Relaxed surfaces of LaBiOSeS (P4/nmm)

Miller indices refer to the conventional cell with roughly a = 4.1 Å, c = 14.4 Å. A slab's termination, or an adsorbate's site, needn't be the most stable one. Unless it was free, the lattice is the bulk crystal's, which may come from another functional.

A (001) slab (2 Bi, 2 La, 2 O, 2 S and 2 Se atoms), relaxed in r2SCAN:
10
Lattice="4.115 0 0 0 4.115 0 0 0 26.8591" pbc="T T F"
Se 1.029 1.029 7.752
Bi 3.086 3.086 8.291
S 3.086 3.086 10.78
La 1.029 1.029 12.207
O 3.086 1.029 13.43
O 1.029 3.086 13.43
La 3.086 3.086 14.652
S 1.029 1.029 16.079
Bi 1.029 1.029 18.568
Se 3.086 3.086 19.108
